Relaxed point defects in Hg2SiO4 (Fddd)

Each is one defect in a periodic cell, named by the atoms that it adds and removes. Nearby atoms may have rearranged, and its site needn't be the most stable one. Unless it was free, the lattice is the bulk crystal's, which may come from another functional.

O in place of one Si atom (Hg16O33Si7, charge -2), loosely relaxed in r2SCAN+rVV10:
56
Lattice="6.5128 -5.6273 5.2633 -6.5128 -5.6273 5.2633 6.5128 -5.6273 -5.2633" pbc="T T T"
Hg 5.55 -6.981 -3.303
O 7.912 -7.914 -2.417
O 3.177 -5.987 -2.326
Hg 3.914 -4.079 -1.937
Si 2.406 -6.95 -1.252
Hg 10.394 -9.999 -0.698
Hg 4.1 -9.725 -0.52
Hg 0.757 -4.22 -0.507
O 3.46 -7.71 -0.284
O 1.401 -6.152 -0.231
O 2.137 -10.712 -0.021
O 8.195 -10.795 0.32
O 6.448 -8.943 0.268
O 5.049 -5.063 0.256
O 3.176 -3.318 0.353
Hg 5.763 -6.992 0.581
Hg -0.881 -7.116 0.711
O 0.215 -9.964 1.207
Si 7.303 -9.856 1.318
Si 4.144 -4.216 1.312
Hg 5.753 -12.703 2.073
O -0.569 -10.568 2.264
O 8.193 -8.924 2.33
Hg 2.585 -7.085 2.265
O 3.189 -5.122 2.278
O -1.544 -3.322 2.327
O 6.443 -10.759 2.374
O 2.087 -8.979 2.566
O 5.046 -8.098 2.822
O 3.447 -11.974 2.945
O 0.121 -6.149 2.895
O 6.609 -6.132 2.928
O 8.06 -13.554 3.018
Hg 4.068 -9.959 3.144
O -1.815 -7.783 3.067
Hg 0.762 -4.214 3.128
Si 2.385 -12.752 3.893
Si 5.736 -7.107 3.898
Si -0.759 -6.966 4.018
Hg 0.93 -9.819 4.32
O 4.678 -6.295 4.846
O 1.507 -11.778 4.872
O 3.145 -13.714 4.972
O 0.122 -7.949 4.969
O 6.631 -7.911 5.015
O -1.45 -5.983 5.098
O 5.906 -14.799 5.601
O 5.003 -10.777 5.58
O 3.174 -8.971 5.557
Hg -3.928 -6.978 5.612
Hg 2.36 -7.103 5.901
Si 4.07 -9.867 6.57
Hg 2.374 -12.635 7.253
O 3.17 -10.765 7.576
O -1.467 -8.997 7.637
Hg 0.932 -9.887 8.735

O in place of one Si atom (Hg16O33Si7, charge -4), loosely relaxed in r2SCAN+rVV10:
56
Lattice="6.5128 -5.6273 5.2633 -6.5128 -5.6273 5.2633 6.5128 -5.6273 -5.2633" pbc="T T T"
Hg 5.401 -7.156 -3.078
O 5.913 -5.269 -2.966
O 7.934 -7.881 -2.35
Hg 4.194 -4.106 -2.17
Si 2.434 -6.943 -1.39
O 3.668 -7.656 -0.6
Hg 10.516 -10.04 -0.503
Hg 4.036 -9.733 -0.526
Hg 0.812 -4.3 -0.49
O 1.524 -6.207 -0.228
O 2.109 -10.753 0.24
O 8.212 -10.792 0.303
O 6.491 -8.919 0.322
O 4.992 -5.109 0.292
O 3.224 -3.326 0.253
Hg 5.816 -6.977 0.638
Si 7.369 -9.852 1.336
Si 4.193 -4.123 1.293
O 2.337 -8.716 1.838
Hg 5.864 -12.664 2.024
Hg 2.746 -6.797 2.084
O 0.928 -8.772 2.208
O -1.6 -3.499 2.312
O 6.46 -10.732 2.375
O 8.247 -8.966 2.393
O 3.22 -4.854 2.401
O 9.477 -11.51 2.776
O 5.021 -8.227 2.824
O 0.27 -6.12 2.935
O 8.078 -13.624 2.985
O -1.831 -7.651 3.03
O 6.505 -6.187 3.02
O 3.431 -11.958 3.074
Hg 4.052 -10.008 3.156
Hg 0.776 -4.171 3.203
Hg 0.85 -9.992 3.942
Si 5.657 -7.223 3.944
Si 2.353 -12.747 4.018
Si -0.706 -6.936 3.976
O 4.477 -6.517 4.801
O 0.098 -7.974 4.937
O 1.501 -11.727 4.977
O 6.6 -8.024 5.018
O -1.422 -5.927 5.046
O 3.033 -13.735 5.093
O 5.904 -14.739 5.363
O 3.145 -9.073 5.468
O 4.943 -10.868 5.609
Hg -3.942 -7.029 5.65
Hg 5.56 -12.823 5.705
Hg 2.277 -7.197 5.863
Si 3.968 -9.962 6.547
Hg 2.33 -12.654 7.381
O -1.364 -8.917 7.545
O 2.989 -10.741 7.582
Hg 0.814 -9.899 9.112

O in place of one Si atom (Hg16O33Si7, charge +1, atomic moments summing to 0.9 μB), loosely relaxed in r2SCAN+rVV10:
56
Lattice="6.5128 -5.6273 5.2633 -6.5128 -5.6273 5.2633 6.5128 -5.6273 -5.2633" pbc="T T T"
Hg 5.734 -7.031 -3.454
O 7.829 -7.834 -2.372
O 3.504 -6.16 -2.333
Hg 4.133 -4.219 -2.045
Si 2.519 -7.035 -1.349
Hg 10.477 -9.875 -0.61
Hg 4.174 -9.82 -0.617
Hg 0.829 -4.217 -0.612
O 1.585 -6.129 -0.349
O 3.348 -7.931 -0.239
O 2.137 -10.667 0.122
O 8.265 -10.742 0.283
O 6.417 -8.942 0.291
O 4.893 -5.132 0.298
O 3.071 -3.338 0.352
Hg 5.69 -7.026 0.601
Si 7.337 -9.844 1.298
Si 4.041 -4.209 1.348
O 0.814 -9.815 1.764
Hg 2.393 -7.027 1.816
Hg 5.709 -12.65 2.054
O 6.42 -10.743 2.32
O 8.246 -8.968 2.346
O 3.178 -5.102 2.423
O -1.576 -3.31 2.419
O 0.185 -10.723 2.553
O 1.588 -9.03 2.557
O 8.145 -13.576 2.899
O -1.619 -7.967 2.918
O 4.638 -7.911 2.937
O 0.302 -6.225 2.874
O 6.522 -6.121 2.902
O 3.282 -11.759 2.973
Hg 0.804 -4.216 3.141
Hg 4.037 -9.864 3.235
Si 2.297 -12.645 3.929
Si -0.681 -7.056 3.9
Si 5.629 -7.035 3.91
O 3.12 -13.644 4.928
O 6.553 -7.939 4.918
O -1.545 -6.083 4.883
Hg 0.807 -9.849 4.973
O 0.158 -7.917 5.016
O 4.798 -6.13 5.016
O 1.476 -11.78 5.054
O 5.941 -14.622 5.241
Hg 5.556 -12.679 5.613
O 5.064 -10.703 5.626
O 3.205 -8.953 5.567
Hg -3.958 -6.998 5.684
Hg 2.439 -7.047 5.863
Si 4.079 -9.85 6.623
Hg 2.437 -12.682 7.357
O 3.148 -10.775 7.591
O -1.514 -8.924 7.565
Hg 0.8 -9.838 8.593

O in place of one Si atom (Hg16O33Si7, charge +3, atomic moments summing to 0.9 μB), loosely relaxed in r2SCAN+rVV10:
56
Lattice="6.5128 -5.6273 5.2633 -6.5128 -5.6273 5.2633 6.5128 -5.6273 -5.2633" pbc="T T T"
Hg 5.585 -6.946 -2.996
O 7.953 -7.91 -2.438
O 3.172 -6.02 -2.322
Hg 3.964 -4.161 -2.111
Si 2.383 -6.989 -1.245
Hg 4.206 -9.752 -0.618
Hg 10.461 -9.906 -0.482
Hg 0.763 -4.197 -0.439
O 3.368 -7.863 -0.269
O 1.437 -6.158 -0.191
O 3.158 -3.379 0.207
O 8.472 -10.73 0.275
O 6.631 -8.905 0.327
O 4.951 -5.188 0.333
O 1.944 -10.548 0.374
Hg 5.762 -7.052 0.629
O 1.214 -9.852 1.312
Si 7.515 -9.838 1.32
Si 4.083 -4.215 1.308
Hg 5.763 -12.624 1.991
Hg 2.536 -7.021 1.963
O 1.996 -9.173 2.203
O 6.621 -10.771 2.305
O -1.523 -3.296 2.292
O 8.468 -8.959 2.373
O 3.172 -5.039 2.423
O -0.683 -10.61 2.794
O 0.211 -6.232 2.848
O 3.377 -11.84 2.917
O -1.761 -7.917 2.871
O 8.059 -13.525 2.951
O 4.785 -7.97 3.013
O 6.561 -6.088 2.991
Hg 0.778 -4.249 3.063
Hg 4.2 -9.95 3.281
Si 2.379 -12.706 3.887
Si -0.778 -7.04 3.881
Si 5.694 -7.028 4.005
Hg 0.766 -9.905 4.652
O 1.526 -11.796 4.938
O 0.102 -7.971 4.894
O -1.677 -6.093 4.874
O 5.829 -14.715 5.031
O 3.165 -13.67 4.972
O 6.682 -7.847 5.028
O 4.705 -6.161 5.023
O 3.125 -9.03 5.51
Hg 5.593 -12.765 5.627
O 4.989 -10.79 5.636
Hg 2.401 -7.131 5.824
Hg -3.999 -7.034 5.924
Si 4.044 -9.852 6.59
Hg 2.405 -12.569 7.368
O -1.526 -8.877 7.516
O 3.097 -10.661 7.661
Hg 0.754 -9.786 8.498

O in place of one Si atom (Hg16O33Si7, charge -1, atomic moments summing to 0.9 μB), loosely relaxed in r2SCAN+rVV10:
56
Lattice="6.5128 -5.6273 5.2633 -6.5128 -5.6273 5.2633 6.5128 -5.6273 -5.2633" pbc="T T T"
Hg 5.626 -6.983 -3.335
O 7.94 -7.912 -2.394
O 3.233 -6.048 -2.319
Hg 3.935 -4.123 -1.962
Si 2.409 -6.995 -1.268
Hg 10.442 -9.962 -0.677
Hg 4.089 -9.769 -0.527
Hg 0.763 -4.245 -0.52
O 3.418 -7.801 -0.28
O 1.419 -6.177 -0.248
O 2.041 -10.723 -0.006
O 8.199 -10.774 0.295
O 6.429 -8.941 0.276
O 5.013 -5.082 0.26
O 3.15 -3.324 0.343
Hg 5.736 -7.002 0.561
O 0.347 -9.856 1.31
Si 7.305 -9.853 1.311
Si 4.106 -4.226 1.313
Hg 5.735 -12.702 2.064
Hg 2.531 -7.092 2.233
O -0.454 -10.56 2.275
O 8.204 -8.931 2.324
O 3.161 -5.135 2.287
O -1.536 -3.31 2.326
O 6.438 -10.767 2.353
O 2.047 -8.992 2.611
O 4.97 -8.067 2.847
O 3.412 -11.903 2.904
O 0.101 -6.146 2.884
O 6.603 -6.149 2.916
O 8.05 -13.571 2.986
O -1.796 -7.833 3.021
Hg 0.765 -4.212 3.142
Hg 4.092 -9.941 3.155
Si 2.41 -12.718 3.892
Si 5.725 -7.1 3.906
Si -0.784 -6.98 3.987
Hg 0.899 -9.819 4.502
O 3.243 -13.657 4.943
O 1.533 -11.77 4.897
O 4.718 -6.25 4.881
O 0.106 -7.929 4.968
O 6.62 -7.935 5.001
O -1.536 -6.015 5.051
O 6.036 -14.784 5.635
O 4.982 -10.771 5.566
O 3.173 -8.949 5.56
Hg -3.984 -6.991 5.648
Hg 2.387 -7.067 5.891
Hg 5.625 -12.727 5.967
Si 4.07 -9.853 6.575
Hg 2.388 -12.64 7.262
O 3.167 -10.756 7.583
O -1.504 -8.992 7.628
Hg 0.888 -9.889 8.636

O in place of one Si atom (Hg16O33Si7, charge -3, atomic moments summing to 0.9 μB), loosely relaxed in r2SCAN+rVV10:
56
Lattice="6.5128 -5.6273 5.2633 -6.5128 -5.6273 5.2633 6.5128 -5.6273 -5.2633" pbc="T T T"
Hg 5.505 -7.153 -2.989
O 6.081 -5.304 -2.658
O 8.016 -7.944 -2.403
Hg 4.192 -4.131 -2.216
Si 2.433 -6.954 -1.394
Hg 4.049 -9.773 -0.59
Hg 10.576 -10.011 -0.489
O 3.579 -7.703 -0.508
Hg 0.822 -4.27 -0.51
O 1.529 -6.172 -0.256
O 2.107 -10.728 0.183
O 8.195 -10.791 0.277
O 6.459 -8.936 0.296
O 5.01 -5.117 0.308
O 3.236 -3.319 0.272
Hg 5.789 -7.007 0.619
Si 7.349 -9.859 1.31
Si 4.191 -4.136 1.304
Hg 5.839 -12.656 2.032
O 2.123 -8.778 1.982
Hg 2.684 -6.817 1.99
O 0.791 -8.798 2.202
O 8.246 -8.963 2.341
O -1.606 -3.476 2.279
O 6.444 -10.723 2.364
O 3.255 -4.919 2.398
O 9.557 -11.554 2.776
O 4.863 -8.142 2.872
O 0.232 -6.145 2.853
O 8.061 -13.607 2.969
O 3.446 -11.945 2.991
O -1.851 -7.692 2.999
O 6.484 -6.184 2.98
Hg 4.051 -10.002 3.175
Hg 0.812 -4.213 3.161
Si 5.645 -7.182 3.949
Si -0.727 -6.952 3.914
Si 2.412 -12.771 3.952
Hg 0.686 -9.964 4.39
O 0.146 -7.971 4.854
O 4.583 -6.417 4.915
O 3.148 -13.751 5.009
O 1.564 -11.804 4.951
O 6.59 -8.016 4.99
O -1.393 -5.963 5.016
O 6.039 -14.689 5.494
O 4.896 -10.828 5.542
O 3.092 -9.038 5.464
Hg -3.943 -7.016 5.636
Hg 5.567 -12.759 5.673
Hg 2.344 -7.131 5.875
Si 3.949 -9.933 6.522
Hg 2.318 -12.645 7.343
O 2.99 -10.734 7.56
O -1.355 -8.925 7.552
Hg 0.782 -9.895 9.069

Hg in place of one O atom (Hg17O31Si8, charge +2), relaxed in r2SCAN+rVV10:
56
Lattice="6.5128 -5.6273 5.2633 -6.5128 -5.6273 5.2633 6.5128 -5.6273 -5.2633" pbc="T T T"
Hg 5.625 -6.994 -3.236
O 7.874 -7.903 -2.437
O 3.231 -6.126 -2.331
Hg 4.137 -4.286 -1.966
Si 2.439 -7.094 -1.283
Hg 10.924 -10.053 -0.873
Hg 4.102 -9.823 -0.507
Hg 0.937 -4.339 -0.396
O 9.361 -8.154 -0.255
O 3.435 -7.914 -0.275
O 1.49 -6.275 -0.219
O 8.743 -10.633 0.038
O 6.765 -8.879 0.234
O 1.666 -10.717 0.278
O -0.227 -8.98 0.331
O 4.945 -5.129 0.301
O 3.175 -3.277 0.34
Si 8.343 -9.178 0.579
Hg 5.746 -7.037 0.583
Si 0.76 -9.854 1.328
Si 4.031 -4.248 1.322
Hg 6.208 -10.207 2.138
Hg 2.452 -7.078 2.091
Hg 5.731 -12.712 2.209
O 8.54 -8.953 2.186
O 1.698 -8.962 2.335
O 3.1 -5.16 2.306
O -1.563 -3.28 2.347
O -0.109 -10.747 2.373
O 4.993 -8.212 2.862
O 0.116 -6.169 2.925
O 6.607 -6.23 2.903
O 8.042 -13.64 2.972
O -1.644 -7.984 3.046
Hg 0.732 -4.229 3.006
O 3.344 -11.906 3.069
Hg 3.7 -9.866 3.533
Si 2.206 -12.669 3.922
Si 5.801 -7.235 3.924
Si -0.768 -7.007 4.017
Hg 0.7 -9.785 4.768
O 1.374 -11.72 4.94
O 6.834 -8.047 4.895
O 4.81 -6.463 4.956
O -1.709 -6.09 4.991
O 0.172 -7.825 5.091
O 3.065 -9.002 5.642
O 4.883 -10.81 5.669
Hg 5.604 -12.701 5.905
Hg -4.046 -6.974 5.893
Hg 2.464 -6.989 5.95
Si 4.022 -9.848 6.671
Hg 2.589 -12.605 7.673
O -1.589 -9.036 7.689
O 3.146 -10.668 7.788
Hg 0.836 -9.943 8.477

Hg in place of one O atom (Hg17O31Si8, charge +4), loosely relaxed in r2SCAN+rVV10:
56
Lattice="6.5128 -5.6273 5.2633 -6.5128 -5.6273 5.2633 6.5128 -5.6273 -5.2633" pbc="T T T"
Hg 5.622 -7.005 -3.181
O 8.024 -7.914 -2.534
O 3.094 -6.084 -2.403
Hg 4.096 -4.259 -1.995
Si 2.272 -7.017 -1.355
Hg 10.936 -10.025 -0.912
Hg 4.044 -9.812 -0.459
O 3.212 -7.956 -0.416
Hg 0.857 -4.307 -0.432
O 9.434 -8.181 -0.293
O 1.403 -6.208 -0.213
O 8.629 -10.628 -0.017
O 1.622 -10.767 0.233
O 6.763 -8.821 0.194
O 4.929 -5.133 0.213
O -0.215 -8.969 0.349
O 3.066 -3.365 0.317
Hg 5.785 -6.976 0.411
Si 8.36 -9.153 0.53
Hg -0.924 -7.087 0.76
Si 0.749 -9.893 1.315
Si 4.001 -4.303 1.279
Hg 2.454 -7.154 2.033
Hg 6.212 -10.032 2.133
O 8.535 -8.93 2.137
Hg 5.673 -12.699 2.161
O 1.742 -9.049 2.328
O 3.124 -5.252 2.274
O -0.164 -10.742 2.368
O -1.527 -3.288 2.412
O 4.96 -8.229 2.835
O 6.593 -6.227 2.829
O 7.686 -13.463 2.942
O 3.619 -11.976 3.028
O 0.069 -6.141 2.985
Hg 0.809 -4.232 2.96
O -1.775 -7.875 3.254
Hg 3.687 -9.874 3.67
Si 2.378 -12.708 3.828
Si 5.781 -7.202 3.868
Si -0.757 -6.956 4.136
Hg 0.721 -9.764 4.718
O 1.544 -11.672 4.755
O 6.801 -8.023 4.851
O 4.806 -6.425 4.913
O 0.181 -7.822 5.176
O -1.54 -5.982 5.256
O 4.85 -10.816 5.742
O 3.07 -8.978 5.706
Hg -4.085 -7.025 5.793
Hg 2.531 -6.958 5.851
Si 4.018 -9.829 6.747
O -1.62 -9.064 7.615
Hg 2.553 -12.566 7.668
O 3.082 -10.605 7.858
Hg 0.779 -9.9 8.46

Hg in place of one O atom (Hg17O31Si8, charge +3, atomic moments summing to 0.8 μB), loosely relaxed in r2SCAN+rVV10:
56
Lattice="6.5128 -5.6273 5.2633 -6.5128 -5.6273 5.2633 6.5128 -5.6273 -5.2633" pbc="T T T"
Hg 5.619 -6.995 -3.214
O 7.94 -7.908 -2.49
O 3.168 -6.108 -2.378
Hg 4.113 -4.272 -1.993
Si 2.351 -7.047 -1.327
Hg 10.917 -10.011 -0.908
Hg 4.066 -9.813 -0.493
Hg 0.886 -4.307 -0.419
O 9.386 -8.172 -0.27
O 3.319 -7.926 -0.348
O 1.445 -6.226 -0.227
O 8.663 -10.628 0.004
O 6.742 -8.849 0.219
O 1.645 -10.74 0.254
O -0.213 -8.968 0.332
O 4.937 -5.117 0.256
O 3.112 -3.316 0.31
Hg 5.748 -6.996 0.49
Si 8.332 -9.166 0.558
Si 0.755 -9.869 1.318
Si 4.011 -4.259 1.293
Hg 5.714 -12.692 2.126
Hg 2.452 -7.107 2.057
Hg 6.181 -10.101 2.155
O 8.52 -8.936 2.162
O 1.72 -9 2.328
O 3.109 -5.193 2.282
O -0.14 -10.738 2.366
O -1.55 -3.281 2.374
O 7.849 -13.538 2.95
O 4.951 -8.19 2.86
O 0.093 -6.156 2.942
O 6.599 -6.221 2.867
O 3.47 -11.95 3.043
Hg 0.765 -4.23 2.971
O -1.72 -7.925 3.128
Hg 3.695 -9.88 3.586
Si 2.284 -12.694 3.876
Si 5.78 -7.198 3.902
Si -0.765 -6.984 4.058
Hg 0.711 -9.779 4.736
O 1.44 -11.707 4.848
O 6.795 -8.025 4.883
O 4.814 -6.403 4.943
O 0.169 -7.828 5.117
O -1.626 -6.04 5.114
O 4.859 -10.814 5.7
O 3.069 -8.987 5.661
Hg -4.075 -6.998 5.837
Hg 5.59 -12.707 5.945
Hg 2.508 -6.974 5.873
Si 4.017 -9.836 6.702
O -1.622 -9.019 7.642
Hg 2.559 -12.579 7.664
O 3.109 -10.631 7.817
Hg 0.794 -9.91 8.463

Si in place of one O atom (Hg16O31Si9, charge +2), loosely relaxed in r2SCAN+rVV10:
56
Lattice="6.5128 -5.6273 5.2633 -6.5128 -5.6273 5.2633 6.5128 -5.6273 -5.2633" pbc="T T T"
Hg 5.789 -7.033 -3.271
O 3.658 -6.142 -2.435
O 7.906 -7.94 -2.27
Hg 4.295 -4.207 -2.037
Si 2.744 -7.044 -1.497
O 1.393 -6.044 -1.061
Hg 10.699 -9.679 -0.647
Hg 4.112 -9.859 -0.544
Hg 0.937 -4.062 -0.483
O 3.234 -7.944 -0.3
O 8.552 -10.654 0.061
O 1.752 -10.699 0.174
O 0.044 -8.819 0.249
O 4.801 -5.347 0.266
O 3.168 -3.32 0.298
O 6.398 -9.232 0.626
Hg 5.709 -7.213 0.718
Hg -0.782 -6.988 0.751
Si 7.661 -10.013 1.276
Si 0.891 -9.819 1.263
Si 4.005 -4.349 1.289
Hg 2.4 -7.067 2.093
O 2.886 -5.127 2.2
O -0.035 -10.698 2.263
O 1.828 -8.983 2.32
O 8.452 -9.099 2.371
O -1.773 -3.197 2.452
O 8.176 -13.373 2.63
Hg 4.984 -12.567 2.632
Si 7.21 -11.937 2.618
O 2.958 -11.623 2.943
O 6.72 -6.208 2.877
O 4.838 -7.945 3.017
O 0.061 -6.117 3.042
O -1.734 -7.854 3.076
Hg 0.714 -4.209 3.227
Hg 4.006 -9.811 3.316
Si 2.215 -12.624 4.028
Si 5.775 -6.983 3.955
Si -0.795 -7.006 4.116
Hg 0.688 -9.849 4.832
O 3.325 -13.401 4.942
O 4.903 -5.998 4.911
O 1.278 -11.805 5.075
O 0.189 -7.886 5.077
O 6.634 -7.845 5.07
O -1.677 -6.118 5.171
Hg 2.673 -7.009 5.436
O 3.151 -9.01 5.487
O 5.078 -10.679 5.737
Hg -4.022 -6.987 5.767
Si 4.014 -9.814 6.641
Hg 2.475 -12.707 7.377
O 3.007 -10.699 7.589
O -1.527 -9.21 7.597
Hg 0.777 -9.795 8.404

Si in place of one O atom (Hg16O31Si9, charge -2), loosely relaxed in r2SCAN+rVV10:
56
Lattice="6.5128 -5.6273 5.2633 -6.5128 -5.6273 5.2633 6.5128 -5.6273 -5.2633" pbc="T T T"
Hg 5.7 -7 -3.259
O 7.838 -8.012 -2.416
O 3.372 -6.223 -2.329
Hg 4.129 -4.342 -2.048
Si 2.603 -7.161 -1.221
Hg 1.116 -4.157 -0.802
Hg 10.537 -9.673 -0.631
Hg 4.202 -9.979 -0.533
O 3.638 -8.05 -0.319
O 1.745 -6.386 -0.096
O 8.239 -10.888 0.043
O 6.651 -8.844 0.035
O 1.738 -10.654 0.288
O 4.732 -5.252 0.281
O 2.981 -3.356 0.295
O -0.027 -8.882 0.399
Hg 5.649 -7.128 0.876
Si 7.543 -9.779 1.015
Si 3.924 -4.281 1.298
Si 0.873 -9.818 1.39
O 8.744 -9.005 1.796
Hg 2.375 -6.993 2.111
Hg 5.641 -12.769 2.399
O -0.067 -10.694 2.393
O 1.819 -8.973 2.441
O 2.961 -5.008 2.389
O -1.623 -3.281 2.351
O 2.758 -11.619 2.749
Si 6.226 -10.541 2.711
O 8.225 -13.642 2.966
Hg 4.03 -9.747 3.031
O -1.718 -8.051 3.022
O 4.653 -7.396 2.979
O 0.025 -6.254 2.962
O 6.841 -6.152 3.068
Hg 0.635 -4.298 3.074
Si 2.179 -12.644 3.823
Si -0.818 -7.154 4.026
Si 5.708 -6.821 4.066
O 3.354 -13.376 4.685
Hg 0.702 -9.949 4.794
O 1.285 -11.895 4.993
O 0.141 -8.002 5.035
O -1.746 -6.28 5.04
O 6.45 -7.804 5.121
O 4.897 -5.823 5.092
O 3.179 -9.023 5.477
O 5.051 -10.744 5.628
Hg 5.818 -12.604 5.818
Hg 2.499 -7.104 5.807
Hg -4.154 -7.003 5.885
Si 4.093 -9.845 6.563
Hg 2.616 -12.652 7.179
O -1.538 -9.098 7.478
O 3.168 -10.739 7.583
Hg 0.923 -9.852 8.515

Si in place of one O atom (Hg16O31Si9, charge +3, atomic moments summing to 0.7 μB), loosely relaxed in r2SCAN+rVV10:
56
Lattice="6.5128 -5.6273 5.2633 -6.5128 -5.6273 5.2633 6.5128 -5.6273 -5.2633" pbc="T T T"
Hg 5.78 -7.019 -3.222
O 3.602 -6.111 -2.422
O 7.988 -7.933 -2.289
Hg 4.28 -4.186 -2.043
Si 2.732 -7.035 -1.464
O 1.343 -6.035 -1.036
Hg 4.09 -9.861 -0.577
Hg 10.692 -9.697 -0.627
Hg 0.861 -4.068 -0.437
O 3.234 -7.923 -0.265
O 8.473 -10.704 0.121
O 1.773 -10.694 0.194
O 0.054 -8.83 0.237
O 4.791 -5.317 0.243
O 3.113 -3.332 0.353
O 6.344 -9.198 0.581
Hg 5.698 -7.169 0.702
Hg -0.797 -7.005 0.726
Si 7.613 -9.92 1.247
Si 0.899 -9.806 1.275
Si 4.017 -4.341 1.3
Hg 2.432 -7.061 2.136
Hg 5.004 -12.594 2.172
O -0.026 -10.699 2.269
O 1.829 -8.971 2.332
O 3.013 -5.141 2.315
O 8.367 -9.088 2.403
O -1.779 -3.175 2.466
O 8.166 -13.395 2.669
Si 7.213 -11.978 2.665
O 6.71 -6.214 2.878
O 3.098 -11.648 2.986
O 4.872 -7.983 3
O -1.758 -7.836 3.04
O 0.057 -6.086 3.015
Hg 0.753 -4.192 3.187
Hg 4.033 -9.82 3.321
Si 2.296 -12.643 4.04
Si 5.76 -6.994 3.953
Si -0.786 -7.006 4.067
Hg 0.722 -9.87 4.8
O 4.856 -6.012 4.883
O 3.329 -13.461 5.006
O 0.181 -7.907 5.02
O 1.342 -11.814 5.068
O 6.612 -7.825 5.097
O -1.676 -6.135 5.147
O 3.161 -9.022 5.49
Hg 2.662 -7.04 5.466
O 5.084 -10.685 5.761
Hg -4.111 -7.008 5.768
Si 4.019 -9.809 6.656
Hg 2.458 -12.688 7.393
O -1.459 -9.161 7.55
O 3.02 -10.684 7.627
Hg 0.788 -9.82 8.472

Si in place of one O atom (Hg16O31Si9, charge -1, atomic moments summing to 0.7 μB), loosely relaxed in r2SCAN+rVV10:
56
Lattice="6.5128 -5.6273 5.2633 -6.5128 -5.6273 5.2633 6.5128 -5.6273 -5.2633" pbc="T T T"
Hg 5.708 -7.008 -3.241
O 7.946 -7.956 -2.405
O 3.355 -6.197 -2.342
Hg 4.119 -4.307 -2.071
Si 2.567 -7.132 -1.24
Hg 0.991 -4.169 -0.745
Hg 10.563 -9.721 -0.646
Hg 4.173 -9.936 -0.524
O 3.554 -8.021 -0.283
O 1.703 -6.314 -0.141
O 8.278 -10.812 0.046
O 6.621 -8.819 0.06
O 4.739 -5.234 0.227
O 1.724 -10.688 0.272
O 2.965 -3.373 0.3
O -0.058 -8.91 0.361
Hg -0.719 -6.992 0.582
Hg 5.671 -7.054 0.731
Si 7.54 -9.743 1.025
Si 3.911 -4.309 1.276
Si 0.851 -9.836 1.357
O 8.645 -8.95 1.916
Hg 2.385 -7.05 2.085
Hg 5.602 -12.825 2.301
O -0.065 -10.721 2.375
O 1.78 -8.988 2.41
O 2.99 -5.102 2.358
O -1.596 -3.271 2.39
Si 6.257 -10.64 2.674
O 2.959 -11.606 2.783
O 8.204 -13.642 2.958
O -1.706 -8.018 2.996
O 4.745 -7.709 2.964
O 0.039 -6.197 2.951
O 6.694 -6.132 2.978
Hg 0.713 -4.253 3.079
Hg 4.005 -9.768 3.294
Si 2.294 -12.618 3.854
Si -0.811 -7.107 4.001
Si 5.702 -6.913 4.03
O 3.406 -13.404 4.751
Hg 0.73 -9.904 4.763
O 1.405 -11.821 4.986
O 0.133 -7.969 5.021
O -1.745 -6.236 5.018
O 4.788 -5.964 5.005
O 6.538 -7.793 5.11
O 3.188 -8.99 5.526
O 5.029 -10.74 5.673
Hg 2.471 -7.062 5.856
Hg -4.117 -7.005 5.86
Si 4.087 -9.828 6.618
Hg 2.592 -12.611 7.231
O -1.566 -9.146 7.492
O 3.149 -10.703 7.636
Hg 0.874 -9.857 8.512

Si in place of one Hg atom (Hg15O32Si9, charge +2), loosely relaxed in r2SCAN+rVV10:
56
Lattice="6.5128 -5.6273 5.2633 -6.5128 -5.6273 5.2633 6.5128 -5.6273 -5.2633" pbc="T T T"
Hg 5.595 -7.057 -3.305
O 7.779 -7.723 -2.299
O 3.537 -6.273 -2.18
Hg 3.944 -4.237 -1.971
Si 2.494 -7.132 -1.232
Hg 4.214 -10.028 -0.563
Hg 10.443 -9.661 -0.56
Hg 0.817 -4.216 -0.52
O 3.244 -8.141 -0.152
O 1.626 -6.135 -0.245
O 1.662 -10.816 0.278
O 8.244 -10.748 0.336
O -0.037 -8.866 0.284
O 6.405 -8.941 0.338
O 3.199 -3.318 0.309
O 4.938 -5.155 0.377
Hg 5.705 -7.029 0.604
Si 0.815 -9.841 1.214
Si 7.327 -9.844 1.357
Si 4.082 -4.2 1.386
Hg 2.548 -7.002 1.961
Hg 5.716 -12.649 2.122
O 6.423 -10.733 2.391
O 8.233 -8.955 2.388
O -0.108 -10.556 2.455
O 1.742 -9.131 2.453
O 3.116 -4.984 2.461
O -1.492 -3.445 2.459
O 3.399 -11.737 2.832
O -1.775 -7.952 2.837
O 8.087 -13.561 2.945
O 6.563 -6.126 2.941
O 0.358 -6.337 2.96
O 4.601 -7.788 3.087
Hg 0.814 -4.217 3.225
Hg 4.199 -9.825 3.293
Si 0.817 -9.843 3.707
Si 2.313 -12.438 3.837
Si -0.685 -7.252 3.837
Si 5.648 -6.93 4.03
O 1.47 -11.1 4.494
O 0.161 -8.587 4.495
O 3.024 -13.332 5.002
O 6.522 -7.925 5.015
O -1.388 -6.356 5.005
O 4.902 -5.92 5.113
O 4.935 -10.739 5.57
O 3.19 -8.907 5.644
Hg 5.666 -12.624 5.801
Hg -4.039 -7.058 5.799
Hg 2.429 -7.033 5.866
Si 4.055 -9.858 6.649
Hg 2.423 -12.666 7.385
O 3.146 -10.774 7.66
O -1.517 -8.915 7.657
Hg 0.813 -9.844 8.379
